Relaxed structures: Hf2ZrN

A uniaxial stress strained Hf2ZrN along [010]. Positive strain is tensile. Indices refer to the conventional cell of the ordered crystal (Cmmm). The atoms and the rest of the lattice relaxed, so that the only stress is the imposed one.

Hf2ZrN (Cmmm), relaxed in rMS-RPBEl (VASP):
{"group": "Cmmm", "cell": {"a": 4.85, "b": 9.068, "c": 3.199}, "sites": [["Hf", "4i", 0, 0.1614, 0], ["N", "2d", 0, 0, 0.5], ["Zr", "2c", 0, 0.5, 0.5]]}

Hf2ZrN (Cmmm), relaxed in r2SCAN+rVV10 (our DFT code):
{"group": "Cmmm", "cell": {"a": 4.842, "b": 9.055, "c": 3.19}, "sites": [["Hf", "4i", 0, 0.1621, 0], ["N", "2d", 0, 0, 0.5], ["Zr", "2c", 0, 0.5, 0.5]]}

Hf2ZrN (Cmmm), relaxed in vdW-DF (SIESTA):
{"group": "Cmmm", "cell": {"a": 4.934, "b": 9.154, "c": 3.231}, "sites": [["Hf", "4i", 0, 0.163, 0], ["N", "2d", 0, 0, 0.5], ["Zr", "2c", 0, 0.5, 0.5]]}

Hf2ZrN (Cmmm), -1.2% uniaxial strain along [010], relaxed in r2SCAN (our DFT code):
{"group": "Cmmm", "cell": {"a": 4.883, "b": 8.971, "c": 3.203}, "sites": [["Hf", "4i", 0, 0.1627, 0], ["N", "2d", 0, 0, 0.5], ["Zr", "2c", 0, 0.5, 0.5]]}

Hf2ZrN (Cmmm), -1.2% uniaxial strain along [010], relaxed in PBEsol (our DFT code):
{"group": "Cmmm", "cell": {"a": 4.807, "b": 8.933, "c": 3.183}, "sites": [["Hf", "4i", 0, 0.1628, 0], ["N", "2d", 0, 0, 0.5], ["Zr", "2c", 0, 0.5, 0.5]]}

Hf2ZrN (Cmmm), -1.2% uniaxial strain along [010], relaxed in rMS-RPBEl (VASP):
{"group": "Cmmm", "cell": {"a": 4.871, "b": 8.961, "c": 3.203}, "sites": [["Hf", "4i", 0, 0.1625, 0], ["N", "2d", 0, 0, 0.5], ["Zr", "2c", 0, 0.5, 0.5]]}

Hf2ZrN (Cmmm), -1.2% uniaxial strain along [010], relaxed in r2SCAN+rVV10 (our DFT code):
{"group": "Cmmm", "cell": {"a": 4.865, "b": 8.943, "c": 3.195}, "sites": [["Hf", "4i", 0, 0.1631, 0], ["N", "2d", 0, 0, 0.5], ["Zr", "2c", 0, 0.5, 0.5]]}

Hf2ZrN (Cmmm), -1.2% uniaxial strain along [010], relaxed in HSE06 (our DFT code):
{"group": "Cmmm", "cell": {"a": 4.879, "b": 9.007, "c": 3.206}, "sites": [["Hf", "4i", 0, 0.1609, 0], ["N", "2d", 0, 0, 0.5], ["Zr", "2c", 0, 0.5, 0.5]]}

Hf2ZrN (Cmmm), +1.2% uniaxial strain along [010], relaxed in r2SCAN (our DFT code):
{"group": "Cmmm", "cell": {"a": 4.838, "b": 9.189, "c": 3.196}, "sites": [["Hf", "4i", 0, 0.1606, 0], ["N", "2d", 0, 0, 0.5], ["Zr", "2c", 0, 0.5, 0.5]]}

Hf2ZrN (Cmmm), +1.2% uniaxial strain along [010], relaxed in PBEsol (our DFT code):
{"group": "Cmmm", "cell": {"a": 4.762, "b": 9.15, "c": 3.177}, "sites": [["Hf", "4i", 0, 0.1605, 0], ["N", "2d", 0, 0, 0.5], ["Zr", "2c", 0, 0.5, 0.5]]}

Hf2ZrN (Cmmm), +1.2% uniaxial strain along [010], relaxed in rMS-RPBEl (VASP):
{"group": "Cmmm", "cell": {"a": 4.826, "b": 9.179, "c": 3.196}, "sites": [["Hf", "4i", 0, 0.1603, 0], ["N", "2d", 0, 0, 0.5], ["Zr", "2c", 0, 0.5, 0.5]]}

Hf2ZrN (Cmmm), +1.2% uniaxial strain along [010], relaxed in r2SCAN+rVV10 (our DFT code):
{"group": "Cmmm", "cell": {"a": 4.821, "b": 9.16, "c": 3.187}, "sites": [["Hf", "4i", 0, 0.1611, 0], ["N", "2d", 0, 0, 0.5], ["Zr", "2c", 0, 0.5, 0.5]]}

Hf2ZrN (Cmmm), +1.2% uniaxial strain along [010], relaxed in HSE06 (our DFT code):
{"group": "Cmmm", "cell": {"a": 4.831, "b": 9.226, "c": 3.2}, "sites": [["Hf", "4i", 0, 0.1588, 0], ["N", "2d", 0, 0, 0.5], ["Zr", "2c", 0, 0.5, 0.5]]}

Hf2ZrN (Cmmm), +2.4% uniaxial strain along [010], relaxed in r2SCAN (our DFT code):
{"group": "Cmmm", "cell": {"a": 4.815, "b": 9.298, "c": 3.193}, "sites": [["Hf", "4i", 0, 0.1596, 0], ["N", "2d", 0, 0, 0.5], ["Zr", "2c", 0, 0.5, 0.5]]}

Hf2ZrN (Cmmm), +2.4% uniaxial strain along [010], relaxed in PBEsol (our DFT code):
{"group": "Cmmm", "cell": {"a": 4.74, "b": 9.258, "c": 3.174}, "sites": [["Hf", "4i", 0, 0.1594, 0], ["N", "2d", 0, 0, 0.5], ["Zr", "2c", 0, 0.5, 0.5]]}

Hf2ZrN (Cmmm), +2.4% uniaxial strain along [010], relaxed in rMS-RPBEl (VASP):
{"group": "Cmmm", "cell": {"a": 4.803, "b": 9.288, "c": 3.193}, "sites": [["Hf", "4i", 0, 0.1592, 0], ["N", "2d", 0, 0, 0.5], ["Zr", "2c", 0, 0.5, 0.5]]}

Hf2ZrN (Cmmm), +2.4% uniaxial strain along [010], relaxed in r2SCAN+rVV10 (our DFT code):
{"group": "Cmmm", "cell": {"a": 4.799, "b": 9.269, "c": 3.184}, "sites": [["Hf", "4i", 0, 0.16, 0], ["N", "2d", 0, 0, 0.5], ["Zr", "2c", 0, 0.5, 0.5]]}

Hf2ZrN (Cmmm), +2.4% uniaxial strain along [010], relaxed in HSE06 (our DFT code):
{"group": "Cmmm", "cell": {"a": 4.807, "b": 9.335, "c": 3.198}, "sites": [["Hf", "4i", 0, 0.1578, 0], ["N", "2d", 0, 0, 0.5], ["Zr", "2c", 0, 0.5, 0.5]]}

Hf2ZrN (Cmmm), +2.4% uniaxial strain along [010], relaxed in vdW-DF (SIESTA):
{"group": "Cmmm", "cell": {"a": 4.885, "b": 9.374, "c": 3.224}, "sites": [["Hf", "4i", 0, 0.161, 0], ["N", "2d", 0, 0, 0.5], ["Zr", "2c", 0, 0.5, 0.5]]}

Hf2ZrN (Cmmm), +2.4% uniaxial strain along [010], other dimensions held, relaxed in r2SCAN (our DFT code):
{"group": "Cmmm", "cell": {"a": 4.86, "b": 9.298, "c": 3.199}, "sites": [["Hf", "4i", 0, 0.1596, 0], ["N", "2d", 0, 0, 0.5], ["Zr", "2c", 0, 0.5, 0.5]]}

Hf2ZrN (Cmmm), +2.4% uniaxial strain along [010], other dimensions held, relaxed in PBEsol (our DFT code):
{"group": "Cmmm", "cell": {"a": 4.784, "b": 9.258, "c": 3.179}, "sites": [["Hf", "4i", 0, 0.1594, 0], ["N", "2d", 0, 0, 0.5], ["Zr", "2c", 0, 0.5, 0.5]]}

Hf2ZrN (Cmmm), +2.4% uniaxial strain along [010], other dimensions held, relaxed in rMS-RPBEl (VASP):
{"group": "Cmmm", "cell": {"a": 4.849, "b": 9.288, "c": 3.199}, "sites": [["Hf", "4i", 0, 0.1592, 0], ["N", "2d", 0, 0, 0.5], ["Zr", "2c", 0, 0.5, 0.5]]}

Hf2ZrN (Cmmm), +2.4% uniaxial strain along [010], other dimensions held, relaxed in r2SCAN+rVV10 (our DFT code):
{"group": "Cmmm", "cell": {"a": 4.843, "b": 9.269, "c": 3.191}, "sites": [["Hf", "4i", 0, 0.16, 0], ["N", "2d", 0, 0, 0.5], ["Zr", "2c", 0, 0.5, 0.5]]}

Hf2ZrN (Cmmm), +2.4% uniaxial strain along [010], other dimensions held, relaxed in HSE06 (our DFT code):
{"group": "Cmmm", "cell": {"a": 4.855, "b": 9.335, "c": 3.202}, "sites": [["Hf", "4i", 0, 0.1578, 0], ["N", "2d", 0, 0, 0.5], ["Zr", "2c", 0, 0.5, 0.5]]}
